Relaxed point defects in YInO3 (Pnma)

Each is one defect in a periodic cell, named by the atoms that it adds and removes. Nearby atoms may have rearranged, and its site needn't be the most stable one. Unless it was free, the lattice is the bulk crystal's, which may come from another functional.

One interstitial In atom (In17O48Y16, charge +1), loosely relaxed in r2SCAN:
81
Lattice="0 0 10.9673 -5.8076 -8.1193 5.4836 5.8076 -8.1193 5.4836" pbc="T T T"
In 2.827 -4.007 2.82
Y -0.337 -1.749 2.812
O 1.161 -3.122 3.807
O -0.484 -5.582 4.175
O -2.02 -3.52 4.563
In 0.765 -6.938 5.106
Y -2.583 -5.754 5.406
In -0.044 -3.9 5.428
In -5.551 -8.068 5.492
Y 3.599 -6.254 5.639
In -1.019 -8.554 6.051
O 2.233 -7.808 6.344
O 0.344 -2.008 6.32
O -3.614 -7.545 6.375
O 1.615 -5.021 6.404
O -1.234 -4.749 7.083
O -2.405 -10.009 7.315
O 4.925 -7.621 7.266
O 3.354 -10.15 7.449
O -0.758 -7.934 8.124
In 2.842 -4.154 8.106
In 2.885 -8.127 8.29
In -2.865 -8.014 8.346
Y 0.231 -5.925 8.269
Y -0.301 -10.304 8.388
Y -0.444 -1.972 8.416
O 2.392 -6.184 8.963
O -3.269 -5.974 9.045
O 1.03 -11.88 9.144
O 0.918 -3.674 9.116
O -4.719 -8.459 9.236
O 1.28 -9.009 9.379
O -1.772 -11.412 9.911
O 4.088 -8.767 9.917
O -1.859 -3.251 9.87
O -0.228 -14.216 10.192
O -2.099 -8.406 10.342
O -0.398 -6.076 10.391
In -0.043 -8.172 10.838
Y -3.339 -10.054 10.882
Y 2.552 -10.085 10.908
In -0.208 -3.966 10.949
In -0.026 -12.15 10.995
In 5.751 -8.079 11.022
Y 3.26 -5.95 11.055
Y -2.634 -6.218 11.157
O 0.38 -10.165 11.666
O 0.355 -2.031 11.719
O 1.775 -7.476 11.925
O 1.698 -4.528 12.016
O 1.687 -12.783 12.062
O -4.142 -7.565 12.133
O -1.317 -4.762 12.518
O -1.22 -12.956 12.585
O 4.631 -7.373 12.669
O -1.022 -7.766 12.821
O -2.523 -10.315 12.874
O 3.276 -10.084 12.968
Y 0.326 -6.064 13.173
Y 0.395 -14.128 13.705
In 2.833 -12.105 13.721
Y -0.322 -9.951 13.746
In 2.923 -8.029 13.673
In -2.936 -8.22 13.752
O -3.273 -6.171 14.358
O 0.88 -11.652 14.583
O 2.353 -6.063 14.626
O -4.603 -8.954 14.821
O 1.217 -8.664 14.754
O -1.865 -9.271 15.269
O 4.149 -8.545 15.397
O -2.06 -12.018 15.523
O -0.418 -14.201 15.726
Y -3.424 -10.475 16.288
In -0.059 -12.14 16.417
Y 2.506 -9.895 16.361
O 0.373 -10.208 17.247
O 1.695 -12.818 17.446
O -1.208 -12.678 18.211
Y 0.401 -14.065 19.014
In 2.903 -12.119 19.12

One interstitial In atom (In17O48Y16, charge +2, atomic moments summing to 0.8 μB), loosely relaxed in r2SCAN:
81
Lattice="0 0 10.9673 -5.8076 -8.1193 5.4836 5.8076 -8.1193 5.4836" pbc="T T T"
In 2.857 -3.994 2.771
Y -0.424 -2.075 2.809
O 1.206 -3.221 3.861
O -1.748 -3.699 4.554
O -0.256 -6.098 4.794
In 0.17 -4.047 5.495
In -0.001 -8.123 5.59
Y 3.257 -6.389 5.556
Y -2.194 -5.907 5.756
O 0.42 -2.047 6.322
O -4.165 -7.147 6.418
O 1.88 -7.814 6.487
O 1.817 -4.903 6.535
O 4.705 -7.87 7.223
O -1.11 -7.341 7.213
O -0.993 -4.519 7.315
O -2.468 -10 7.385
O 3.241 -10.291 7.513
In -2.899 -8.068 8.109
Y 0.409 -5.982 8.227
In 2.937 -4.215 8.201
Y -0.299 -10.342 8.262
In 2.831 -8.25 8.314
Y -0.378 -2.267 8.372
O -3.393 -6.048 8.93
O 2.529 -6.243 9.065
O 1.175 -11.703 9.24
O -4.791 -8.554 9.186
O 1.102 -3.74 9.197
O 1.033 -8.876 9.318
O -1.852 -11.165 9.784
O 4 -8.956 9.926
O -1.957 -8.36 10.041
O -1.758 -3.453 10.019
O -0.415 -6.068 10.279
In 0.856 -13.362 10.619
Y -3.414 -9.842 10.757
Y 2.502 -10.38 10.874
In 0.022 -0.175 10.902
In 5.629 -8.258 11.012
In 0.002 -8.079 10.997
Y -2.579 -6.277 10.978
Y 3.241 -6.01 11.135
In -0.006 -4.107 11.051
In -0.814 -11.47 11.505
O 0.449 -2.072 11.733
O 2.154 -12.468 11.908
O 1.985 -4.376 11.858
O 0.48 -9.923 11.998
O -4.101 -7.658 12.033
O 1.702 -7.321 12.054
O -1.213 -13.241 12.635
O 4.53 -7.415 12.576
O -2.286 -10.394 12.72
O -1.268 -7.448 12.725
O 3.352 -10.128 12.935
O -0.856 -4.511 12.931
Y 0.238 -14.568 13.746
In 2.892 -8.168 13.656
Y 0.387 -6.231 13.677
In -2.816 -4.183 13.7
In 2.886 -12.155 13.823
In -2.963 -8.088 13.822
Y -0.36 -9.975 14.097
O 2.514 -5.979 14.473
O 1.04 -8.435 14.693
O -3.446 -6.103 14.678
O 1.198 -11.387 14.816
O -4.588 -9.039 14.762
O -1.706 -11.632 15.308
O 3.942 -8.73 15.425
O -1.784 -8.77 15.457
O -0.39 -14.243 15.835
Y -3.25 -10.357 16.319
In 0.066 -12.203 16.394
Y 2.559 -10.11 16.415
O 0.365 -10.169 17.133
O 1.845 -12.917 17.468
O -1.038 -12.581 18.213
Y 0.327 -14.233 18.746
O -0.538 -14.595 20.799

O in place of one Y atom (In16O49Y15, charge +1, atomic moments summing to 1.7 μB), loosely relaxed in r2SCAN:
80
Lattice="0 0 10.9673 -5.8076 -8.1193 5.4836 5.8076 -8.1193 5.4836" pbc="T T T"
Y -0.368 -2.057 2.944
O 1.093 -3.541 3.759
O -1.766 -3.427 4.392
O -0.414 -6.084 4.734
Y 3.225 -6.1 5.443
In -5.735 -8.063 5.493
In -0.007 -8.09 5.515
Y -2.549 -6.093 5.53
In -0.013 -4.082 5.489
In 0.02 -0.038 5.473
O 0.413 -2.069 6.246
O -3.785 -7.757 6.301
O 1.784 -7.482 6.576
O 1.786 -4.693 6.558
O -1.059 -7.587 7.291
O 4.686 -7.28 7.253
O -1.089 -4.572 7.257
O 3.337 -10.077 7.433
O -2.499 -10.203 7.462
Y 0.355 -6.047 8.077
In 2.865 -12.107 8.21
In -2.961 -8.128 8.225
Y -0.37 -10.12 8.287
In 2.839 -8.113 8.307
In 2.864 -4.086 8.291
Y -0.354 -2.136 8.307
O 0.96 -11.726 9.098
O -2.932 -6.089 9.083
O 2.453 -6.108 9.092
O -4.602 -8.849 9.333
O 1.092 -3.511 9.295
O 1.166 -8.877 9.353
O -1.755 -8.909 9.882
O 4.062 -8.754 9.919
O -1.765 -3.316 9.899
O -1.901 -11.888 10.117
O -0.337 -14.231 10.193
O -0.521 -6.122 10.154
Y -3.264 -10.272 10.829
Y 2.54 -10.214 10.912
In 0.071 -12.261 10.975
In -0.054 -8.227 10.962
In -0.063 -3.985 11.003
Y 3.195 -6.104 11.172
Y -2.509 -6.099 11.307
O 2.031 -12.529 11.76
O 0.362 -10.251 11.785
O 0.368 -1.969 11.803
O 1.721 -7.562 11.986
O -4.074 -7.484 12.033
O 1.695 -4.689 12.003
O 4.675 -7.461 12.639
O -1.129 -13.073 12.721
O -1.162 -7.564 12.662
O -1.168 -4.704 12.669
O -2.492 -10.229 12.915
O 3.328 -10.091 12.969
O -0.481 -14.23 13.322
Y 0.357 -6.142 13.587
In 2.824 -12.175 13.706
In -2.971 -8.189 13.705
In 2.928 -8.122 13.702
In 2.891 -4.056 13.684
Y -0.385 -10.058 13.883
O -3.292 -6.095 14.423
O 2.494 -6.087 14.36
O -4.733 -8.806 14.722
O 1.074 -8.565 14.702
O 1.187 -11.406 14.775
O -1.758 -11.516 15.372
O -1.76 -8.72 15.373
O 3.907 -8.443 15.617
O -0.424 -14.204 15.811
Y 2.545 -10.059 16.324
In 0.014 -12.126 16.387
Y -3.283 -10.07 16.358
O 0.414 -10.107 17.2
O 1.776 -12.75 17.446
O -1.158 -12.773 18.074
Y 0.367 -14.122 19.036

O in place of one Y atom (In16O49Y15, charge -1), loosely relaxed in r2SCAN:
80
Lattice="0 0 10.9673 -5.8076 -8.1193 5.4836 5.8076 -8.1193 5.4836" pbc="T T T"
Y -0.37 -2.068 2.935
O 1.025 -3.629 3.669
O -1.756 -3.495 4.383
O -0.423 -6.115 4.663
Y 3.225 -6.18 5.442
In -0.027 -8.091 5.515
In 0.029 -4.103 5.472
Y -2.526 -6.016 5.594
O 0.434 -2.116 6.214
O -3.79 -7.715 6.258
O 1.866 -7.664 6.434
O 1.753 -4.82 6.514
O -1.125 -7.437 7.204
O 4.678 -7.297 7.17
O -1.177 -4.587 7.173
O 3.35 -10.121 7.42
O -2.553 -10.075 7.561
In -3.029 -7.983 8.227
Y 0.268 -5.961 8.169
In 2.824 -4.051 8.2
In -2.898 -12.116 8.269
Y -0.402 -10.178 8.337
In 2.834 -8.151 8.251
Y -0.428 -2.08 8.258
O 2.452 -6.139 8.919
O -3.16 -6.047 9.07
O 0.933 -3.7 9.115
O 1.155 -11.545 9.245
O -4.659 -8.836 9.322
O 1.127 -8.795 9.282
O 4.047 -8.777 9.898
O -1.761 -8.679 9.913
O -1.823 -3.307 9.89
O -0.371 -14.207 10.094
O -1.884 -11.676 10.151
O -0.356 -6.084 10.287
Y 2.519 -10.279 10.836
In 0.045 -12.271 10.933
Y -3.238 -10.033 10.874
Y 3.106 -5.891 10.94
In 0.036 -8.133 10.955
In 5.785 -8.137 10.972
In -0.097 -3.958 10.976
Y -2.502 -6.176 11.115
O 0.376 -10.188 11.714
O 1.949 -12.541 11.789
O 0.358 -1.969 11.792
O -3.878 -7.732 11.929
O 1.83 -7.438 11.966
O 1.756 -4.505 11.986
O -1.188 -13.087 12.637
O -1.171 -4.749 12.634
O -1.03 -7.66 12.772
O -2.43 -10.262 12.944
O 3.222 -10.141 12.947
O 4.987 -7.925 12.997
O -0.552 -14.232 13.276
In 2.976 -8.109 13.648
Y 0.407 -6.075 13.559
In 2.727 -12.223 13.746
Y -0.301 -9.954 13.788
In -2.929 -8.161 13.781
O 2.574 -6.061 14.331
O -3.369 -6.144 14.455
O 1.155 -8.56 14.716
O 1.073 -11.385 14.797
O -4.594 -9.008 14.804
O -1.701 -8.885 15.38
O -1.968 -11.819 15.543
O 3.955 -8.476 15.6
Y 2.506 -9.993 16.318
In -0.008 -12.149 16.436
In -5.692 -8.042 16.374
O -0.516 -14.221 16.497
Y -3.275 -10.13 16.452
O 0.384 -10.111 17.238
O 1.795 -12.843 17.452
O -0.961 -12.399 18.431
Y 0.327 -14.158 18.885
In 2.886 -12.184 19.143

O in place of one Y atom (In16O49Y15, charge -3), loosely relaxed in r2SCAN:
80
Lattice="0 0 10.9673 -5.8076 -8.1193 5.4836 5.8076 -8.1193 5.4836" pbc="T T T"
Y -0.324 -2.057 2.776
O 1.033 -3.665 3.633
O -1.719 -3.295 4.368
O -0.441 -6.068 4.691
In -0.001 -8.095 5.529
In -5.733 -8.038 5.471
In -0.03 -4.005 5.46
Y -2.505 -6.074 5.626
Y 3.282 -5.977 5.631
O -3.749 -7.782 6.214
O 0.389 -2.03 6.268
O 1.736 -7.415 6.546
O 1.728 -4.608 6.493
O 4.361 -7.558 6.953
O -1.143 -7.472 7.218
O -1.162 -4.634 7.163
O -2.558 -10.108 7.465
O 3.304 -10.12 7.455
O 5.51 -7.885 7.886
Y 0.33 -6.015 8.076
In 2.894 -12.145 8.242
In -3.061 -8.039 8.229
In 2.802 -8.159 8.272
Y -0.437 -1.98 8.345
Y -0.446 -10.184 8.377
O -3.198 -6.092 9.031
O 2.461 -6.076 8.959
O 1.054 -3.511 9.151
O 1.134 -11.505 9.307
O 1.047 -8.737 9.282
O -4.573 -8.988 9.419
O -1.808 -8.699 9.94
O -1.819 -3.507 9.93
O -1.811 -11.559 9.962
O -0.369 -14.218 10.114
O 3.803 -8.516 10.142
O -0.352 -6.086 10.196
Y 2.477 -10.224 10.901
Y -3.24 -10.137 10.894
In 5.795 -8.116 10.908
In 0.017 -4.054 10.925
In 0.026 -12.254 11.018
In -0.029 -8.12 10.996
Y 3.186 -6.18 10.981
Y -2.504 -6.06 11.077
O 0.396 -2.043 11.667
O 2.004 -12.523 11.753
O 0.359 -10.132 11.796
O 1.858 -4.628 11.92
O -3.983 -7.508 11.978
O 1.722 -7.455 12.094
O -1.286 -12.774 12.524
O -1.118 -7.439 12.695
O -1.095 -4.612 12.668
O 4.832 -7.754 12.875
O 3.236 -10.164 12.977
O -2.489 -10.099 12.963
Y 0.409 -6.01 13.604
In 2.765 -12.255 13.717
In -2.893 -12.152 13.699
In -2.899 -8.076 13.721
In 2.929 -8.106 13.747
Y -0.37 -10.102 13.889
O -3.325 -6.057 14.49
O 2.558 -6.069 14.469
O -4.631 -8.803 14.741
O 1.152 -11.425 14.833
O 1.134 -8.659 14.774
O -1.682 -8.763 15.348
O -1.79 -11.56 15.425
O 4.065 -8.783 15.435
O -0.458 -14.187 16.285
Y -3.268 -10.058 16.335
Y 2.546 -10.15 16.308
In -0.004 -12.154 16.457
O 0.415 -10.103 17.273
O 1.841 -12.733 17.469
O -0.951 -12.496 18.381
Y 0.365 -14.199 18.917
In -2.887 -12.159 19.167

O in place of one Y atom (In16O49Y15, charge -5), loosely relaxed in r2SCAN:
80
Lattice="0 0 10.9673 -5.8076 -8.1193 5.4836 5.8076 -8.1193 5.4836" pbc="T T T"
Y -0.312 -1.832 2.741
O 1.124 -3.466 3.748
O -1.447 -2.87 4.257
O -0.526 -5.978 4.736
In -0.135 -3.955 5.441
In 5.794 -8.1 5.518
In -0.017 -8.051 5.567
Y -2.699 -6.118 5.646
Y 3.297 -5.858 5.603
O -3.812 -7.975 6.3
O 0.373 -1.957 6.366
O 1.713 -4.484 6.454
O 1.739 -7.313 6.572
O -1.162 -7.384 7.237
O 4.767 -7.929 7.298
O -1.142 -4.474 7.278
O -2.549 -10.177 7.476
O 3.204 -10.171 7.527
Y 0.336 -5.911 8.128
In 2.882 -8.092 8.217
In -2.999 -8.002 8.301
Y -0.477 -10.267 8.388
Y -0.48 -2.204 8.412
In 2.864 -12.103 8.516
O 0.677 -11.975 8.913
O 2.466 -6.075 9.007
O 1.008 -3.705 9.179
O 1.163 -8.937 9.294
O -3.03 -6.172 9.278
O -4.57 -8.87 9.429
O -1.746 -8.932 9.892
O -1.88 -11.795 9.962
O -1.819 -3.646 10.021
O 3.906 -8.349 10.107
O -0.423 -14.324 10.158
O -0.331 -6.197 10.247
O 2.463 -12.127 10.693
Y -3.306 -10.335 10.818
In -0.031 -8.22 10.938
Y 2.644 -9.974 11.001
In -5.756 -8.068 10.986
In 0.02 -4.175 11.038
In 0.286 -12.388 11.119
Y 3.304 -6.261 11.102
Y -2.488 -5.993 11.296
O 0.421 -2.199 11.67
O 0.412 -10.257 11.776
O 1.798 -7.73 12.016
O -4.088 -7.35 12.098
O 1.7 -4.91 12.065
O 1.514 -13.511 12.493
O -1.316 -12.75 12.494
O -1.153 -7.599 12.665
O 4.653 -7.546 12.798
O -1.164 -4.73 12.795
O -2.547 -10.114 12.925
O 3.212 -10.216 13.101
In -2.886 -12.181 13.719
In -3.021 -8.155 13.718
Y 0.344 -6.217 13.655
In 2.828 -4.098 13.67
In 2.674 -12.395 13.769
Y -0.427 -10.043 13.836
In 2.906 -8.154 13.845
O -3.362 -6.156 14.469
O 2.471 -6.125 14.516
O 0.929 -8.443 14.658
O 1.132 -11.339 14.822
O -4.721 -8.92 14.782
O -1.778 -11.444 15.356
O -1.754 -8.679 15.375
O 3.987 -8.912 15.501
O -0.39 -14.188 15.965
In -0.034 -12.197 16.369
Y -3.264 -10.025 16.375
Y 2.535 -10.372 16.453
O 0.343 -10.073 17.252
O 1.86 -12.562 17.446
O -1.279 -12.767 18.041
Y 0.313 -14.061 19.002

O in place of one Y atom (In16O49Y15, charge -2, atomic moments summing to 0.9 μB), loosely relaxed in r2SCAN:
80
Lattice="0 0 10.9673 -5.8076 -8.1193 5.4836 5.8076 -8.1193 5.4836" pbc="T T T"
Y -0.311 -2.088 2.813
O 0.965 -3.739 3.535
O -1.725 -3.337 4.345
O -0.456 -6.094 4.692
In -0.007 -4.056 5.423
Y 3.248 -6.106 5.523
In -0.03 -8.097 5.557
Y -2.535 -6.056 5.638
O -3.814 -7.729 6.237
O 0.407 -2.09 6.21
O 1.739 -4.681 6.421
O 1.75 -7.475 6.568
O 4.585 -7.393 7.12
O -1.167 -7.405 7.216
O -1.172 -4.563 7.158
O -2.552 -10.061 7.491
O 3.351 -10.065 7.454
O 5.536 -7.738 8.035
Y 0.32 -5.938 8.09
In -2.894 -12.123 8.202
In -3.064 -8.015 8.228
Y -0.416 -2.081 8.244
In 2.758 -8.172 8.303
Y -0.434 -10.218 8.382
O 2.469 -6.111 8.924
O -3.213 -6.064 9.048
O 0.999 -3.669 9.057
O 1.152 -11.545 9.29
O 1.059 -8.808 9.328
O -4.584 -8.995 9.414
O -1.786 -3.334 9.876
O -0.366 -14.204 10.049
O -1.809 -11.494 9.954
O -1.825 -8.588 9.987
O 3.808 -8.53 10.153
O -0.354 -6.074 10.222
Y 2.469 -10.256 10.887
Y -3.199 -10.061 10.923
Y 3.162 -6.063 10.935
In -0.026 -4.018 10.911
In 0.009 -12.275 11.009
In 5.775 -8.162 10.951
In 0.002 -8.111 11.004
Y -2.503 -6.163 11.087
O 0.361 -1.997 11.696
O 1.972 -12.528 11.784
O 0.362 -10.144 11.793
O 1.909 -4.442 11.823
O -3.954 -7.614 11.981
O 1.74 -7.367 12.072
O -1.32 -12.927 12.453
O -1.134 -4.675 12.621
O -1.082 -7.544 12.762
O -2.462 -10.155 12.983
O 3.218 -10.12 12.982
O 4.932 -7.879 12.996
In -2.879 -12.189 13.628
Y 0.386 -6.031 13.616
In 2.746 -12.233 13.739
In 2.944 -8.09 13.707
In -2.909 -8.11 13.774
Y -0.347 -10.028 13.877
O 2.57 -6.03 14.383
O -3.344 -6.099 14.481
O 1.14 -11.385 14.83
O -4.601 -8.969 14.75
O 1.138 -8.592 14.775
O -1.803 -11.673 15.411
O -1.707 -8.821 15.405
O 3.91 -8.472 15.653
Y 2.527 -10.066 16.319
In -5.688 -8.027 16.297
O -0.458 -14.223 16.423
In 0.013 -12.156 16.439
Y -3.264 -10.168 16.377
O 0.423 -10.1 17.279
O 1.85 -12.771 17.448
O -0.944 -12.43 18.382
Y 0.358 -14.17 18.863
In 2.895 -12.168 19.18

O in place of one Y atom (In16O49Y15, charge -4, atomic moments summing to 0.9 μB), loosely relaxed in r2SCAN:
80
Lattice="0 0 10.9673 -5.8076 -8.1193 5.4836 5.8076 -8.1193 5.4836" pbc="T T T"
Y -0.345 -1.867 2.763
O 1.091 -3.485 3.75
O -1.573 -2.981 4.268
O -0.504 -5.991 4.747
In 5.78 -8.094 5.537
In -0.149 -3.966 5.459
In 0.014 -8.066 5.57
Y -2.628 -6.224 5.621
Y 3.261 -5.882 5.602
O -3.833 -7.952 6.336
O 0.35 -1.963 6.345
O 1.714 -4.482 6.457
O 1.752 -7.322 6.58
O -1.144 -7.421 7.242
O 4.789 -7.947 7.335
O -1.119 -4.493 7.302
O -2.544 -10.18 7.475
O 3.208 -10.175 7.516
Y 0.349 -5.929 8.132
In 2.894 -8.092 8.226
In -2.993 -8.038 8.314
In 2.872 -12.139 8.443
Y -0.459 -10.258 8.364
Y -0.454 -2.177 8.412
O 0.77 -11.934 8.987
O 2.468 -6.078 9.025
O -3.098 -6.149 9.193
O 1.023 -3.682 9.191
O 1.158 -8.923 9.291
O -4.577 -8.893 9.433
O -1.753 -8.935 9.894
O -1.864 -11.785 9.96
O -1.818 -3.655 10.024
O 3.915 -8.395 10.113
O -0.441 -14.316 10.158
O -0.355 -6.193 10.233
Y -3.321 -10.34 10.827
O 2.522 -12.201 10.945
In -0.042 -8.21 10.93
Y 2.605 -9.958 11.02
In -5.75 -8.052 10.974
In 0.032 -4.168 11.034
In 0.147 -12.331 11.068
Y 3.303 -6.271 11.111
Y -2.499 -5.983 11.224
O 0.424 -2.192 11.693
O 0.4 -10.263 11.772
O 1.806 -7.759 12.003
O -4.085 -7.331 12.088
O 1.705 -4.921 12.065
O 1.514 -13.398 12.367
O -1.334 -12.792 12.505
O -1.149 -7.602 12.662
O 4.665 -7.536 12.797
O -1.165 -4.743 12.767
O -2.548 -10.109 12.924
O 3.231 -10.202 13.104
In 2.722 -12.344 13.738
In -2.88 -12.182 13.731
In -3.015 -8.142 13.697
Y 0.343 -6.213 13.653
In 2.823 -4.09 13.665
Y -0.427 -10.026 13.841
In 2.917 -8.144 13.848
O -3.346 -6.126 14.477
O 2.474 -6.118 14.504
O 0.935 -8.441 14.656
O 1.14 -11.347 14.792
O -4.714 -8.885 14.788
O -1.766 -11.402 15.35
O -1.781 -8.609 15.405
O 3.99 -8.9 15.507
O -0.413 -14.183 15.943
In -0.034 -12.201 16.346
Y 2.541 -10.371 16.44
Y -3.27 -10.005 16.374
O 0.356 -10.083 17.238
O 1.853 -12.567 17.431
O -1.239 -12.736 18.073
Y 0.312 -14.065 19.017

O in place of one Y atom (In16O49Y15, charge +2, atomic moments summing to 0.8 μB), loosely relaxed in r2SCAN:
80
Lattice="0 0 10.9673 -5.8076 -8.1193 5.4836 5.8076 -8.1193 5.4836" pbc="T T T"
Y -0.339 -2.042 2.948
O 1.125 -3.526 3.782
O -1.75 -3.292 4.418
O -0.406 -6.046 4.764
Y 3.187 -6.081 5.424
In -0.005 -8.101 5.543
Y -2.56 -6.215 5.522
In -0.045 -4.059 5.492
O -3.871 -7.801 6.321
O 0.431 -2.044 6.254
O 1.867 -4.58 6.506
O 1.735 -7.397 6.61
O -1.18 -7.445 7.205
O 4.659 -7.254 7.239
O -2.502 -10.237 7.415
O -0.986 -4.438 7.359
O 3.369 -10.039 7.483
Y 0.329 -6.035 8.089
In -2.973 -8.164 8.218
In 2.908 -12.116 8.276
Y -0.412 -10.243 8.345
In 2.781 -8.126 8.298
In 2.858 -4.064 8.306
Y -0.355 -2.19 8.305
O 0.954 -11.827 9.054
O -2.984 -6.099 9.072
O 2.462 -6.089 9.068
O 1.115 -8.905 9.311
O -4.616 -8.834 9.344
O 1.161 -3.447 9.372
O -1.764 -8.955 9.837
O -1.747 -3.4 9.931
O -1.819 -11.874 10.007
O 4.022 -8.583 9.964
O -0.534 -6.147 10.14
O -0.371 -14.265 10.226
Y -3.253 -10.346 10.811
In -0.086 -8.212 10.919
In 0.134 -12.291 10.955
Y 2.541 -10.089 10.968
In -5.754 -8.164 11.005
In -0.016 -4.034 11.029
Y 3.218 -6.242 11.158
Y -2.503 -6.013 11.301
O 0.353 -10.292 11.745
O 2.067 -12.601 11.759
O 0.37 -2.007 11.805
O 1.787 -7.765 11.925
O 1.681 -4.852 12.017
O -4.095 -7.364 12.053
O -1.158 -7.571 12.633
O -1.118 -13.118 12.71
O 4.68 -7.508 12.69
O -1.137 -4.707 12.718
O -2.484 -10.204 12.898
O 3.32 -10.119 13.015
O -0.539 -14.255 13.28
Y 0.346 -6.2 13.628
In 2.863 -4.091 13.623
In 2.82 -12.18 13.693
In -2.981 -8.181 13.655
Y -0.377 -10.011 13.841
In 2.931 -8.156 13.76
O 2.506 -6.109 14.35
O -3.28 -6.09 14.403
O 1.179 -11.369 14.748
O -4.747 -8.789 14.687
O 1.006 -8.472 14.67
O -1.715 -11.437 15.309
O -1.803 -8.624 15.39
O 3.858 -8.497 15.684
O -0.365 -14.165 15.876
Y -3.287 -10.046 16.315
In 0.009 -12.072 16.384
Y 2.569 -10.208 16.403
In -5.774 -8.13 16.422
O 0.402 -10.083 17.244
O 1.884 -12.541 17.379
O -1.147 -12.823 18.019
Y 0.363 -14.131 19.07

O in place of one In atom (In15O49Y16, charge +1, atomic moments summing to 1.7 μB), loosely relaxed in r2SCAN:
80
Lattice="0 0 10.9673 -5.8076 -8.1193 5.4836 5.8076 -8.1193 5.4836" pbc="T T T"
Y -0.343 -1.972 2.745
O 1.111 -3.375 3.762
O -1.844 -3.251 4.437
O -0.352 -5.995 4.742
In -0.094 -3.95 5.445
In 0.049 -8.07 5.563
Y -2.492 -6.179 5.585
Y 3.153 -5.866 5.617
O 0.4 -1.926 6.221
O -3.824 -7.702 6.515
O 1.786 -4.41 6.49
O 1.748 -7.301 6.594
O 4.766 -7.481 6.751
O -1.216 -4.659 7.093
O -1.077 -7.479 7.279
O 3.302 -10.07 7.422
O -2.502 -10.174 7.499
Y 0.338 -5.879 8.122
In 2.718 -8.155 8.226
In 2.889 -12.128 8.282
Y -0.397 -10.331 8.322
In -2.813 -8.14 8.341
Y -0.268 -1.95 8.399
O -3.291 -6.097 8.996
O 2.496 -6.09 8.981
O -4.837 -8.48 9.053
O 0.937 -3.684 9.103
O 0.904 -11.927 9.183
O 1.111 -8.972 9.312
O 4.006 -8.489 9.871
O -1.844 -11.884 10.026
O -1.78 -8.969 9.97
O -1.898 -3.714 10.048
O -0.425 -6.192 10.196
O -0.45 -14.492 10.303
Y -3.266 -10.368 10.913
In -0.037 -8.171 10.938
In -5.732 -8.049 10.936
O -0.304 -15.704 11.027
Y 2.61 -9.911 10.958
In 0.058 -4.131 10.996
In 0.025 -12.104 11.111
Y 3.31 -6.202 11.059
Y -2.549 -5.854 11.05
O 0.48 -10.18 11.823
O 0.466 -2.237 11.77
O 1.918 -7.76 11.886
O 1.711 -12.982 12.044
O -3.999 -7.316 11.972
O 1.728 -4.953 12.049
O -1.155 -12.91 12.7
O 4.737 -7.474 12.669
O -1.157 -4.728 12.712
O -0.945 -7.712 12.796
O -2.446 -10.15 12.919
O 3.369 -10.146 13.014
Y 0.461 -14.327 13.571
In -2.876 -8.076 13.633
Y 0.348 -6.128 13.63
In 2.836 -4.067 13.621
In 2.87 -12.166 13.669
In 2.946 -8.067 13.733
In -2.869 -12.131 13.806
Y -0.373 -9.975 13.892
O -3.274 -6.057 14.468
O 2.508 -6.096 14.493
O -4.56 -8.762 14.646
O 1.093 -11.504 14.717
O 1.196 -8.666 14.826
O 4.052 -8.96 15.302
O -1.864 -11.335 15.464
O -1.754 -8.478 15.462
O -0.389 -14.123 15.623
Y 2.5 -10.298 16.321
In -0.101 -12.113 16.393
Y -3.4 -9.763 16.397
O 0.408 -10.096 17.251
O 1.758 -12.598 17.47
O -1.132 -12.759 18.146
Y 0.447 -14.131 19.019

O in place of one In atom (In15O49Y16, charge +3, atomic moments summing to 1.6 μB), loosely relaxed in r2SCAN:
80
Lattice="0 0 10.9673 -5.8076 -8.1193 5.4836 5.8076 -8.1193 5.4836" pbc="T T T"
Y -0.411 -2.191 2.962
O 1.168 -3.453 3.873
O -1.803 -3.699 4.521
O -0.367 -6.126 4.699
Y 3.294 -6.295 5.483
Y -2.453 -5.921 5.542
In 0.081 -4.085 5.591
O -5.588 -8.02 6.194
O 0.387 -2.059 6.317
O 1.867 -7.734 6.468
O -4.402 -7.423 6.534
O 1.753 -4.93 6.553
O -1.339 -7.467 7.006
O 5.062 -7.63 7.068
O -1.118 -4.728 7.219
O -2.475 -10.099 7.475
O 3.32 -10.133 7.48
Y 0.311 -6.243 8.059
In 2.875 -4.108 8.116
In -2.89 -12.135 8.266
Y -0.349 -10.216 8.297
In 2.758 -8.226 8.334
In -2.925 -8.149 8.255
In -2.832 -4.042 8.27
Y -0.48 -1.753 8.447
O -3.283 -6.105 8.945
O 2.509 -6.159 8.969
O 0.806 -8.5 9.057
O -4.759 -8.721 9.194
O 1.156 -3.232 9.235
O 1.205 -11.467 9.289
O -0.513 -13.923 9.927
O -1.72 -11.419 9.901
O 3.988 -8.907 9.893
O -1.762 -3.213 9.912
O -1.913 -8.504 10.083
O -0.431 -6.003 10.157
Y 2.588 -10.361 10.934
Y -3.304 -10.064 10.861
In -0.066 -4.034 10.883
In -0.009 -12.101 10.989
In 5.736 -8.207 10.954
In 0.024 -8.084 10.983
Y -2.557 -6.284 11.047
Y 3.249 -5.882 11.023
O 0.449 -10.088 11.737
O 1.813 -4.379 11.917
O 0.544 -2.114 11.881
O 1.833 -12.692 11.965
O -4.039 -7.67 12.012
O 1.764 -7.301 11.959
O -1.178 -13.001 12.544
O -1.133 -7.396 12.657
O 4.782 -7.703 12.786
O -1.005 -4.437 12.772
O -2.415 -10.232 12.867
O 3.263 -10.133 12.971
In 2.829 -8.057 13.628
Y 0.347 -5.989 13.592
In -2.83 -8.186 13.706
Y 0.398 -13.98 13.783
Y -0.337 -10.193 13.826
O 2.471 -6.022 14.427
O -3.36 -6.18 14.491
O 0.98 -11.834 14.579
O 1.123 -8.783 14.714
O -4.484 -8.95 14.893
O -1.694 -8.937 15.331
O -1.82 -11.824 15.405
O 3.935 -8.434 15.421
O -0.404 -14.273 15.795
Y -3.192 -10.295 16.327
Y 2.615 -9.895 16.361
In -0.038 -8.156 16.4
In 0.052 -12.159 16.472
O 0.436 -10.177 17.187
O 1.802 -12.928 17.471
O -1.099 -12.741 18.179
Y 0.423 -14.262 18.881
In 2.88 -12.209 19.147
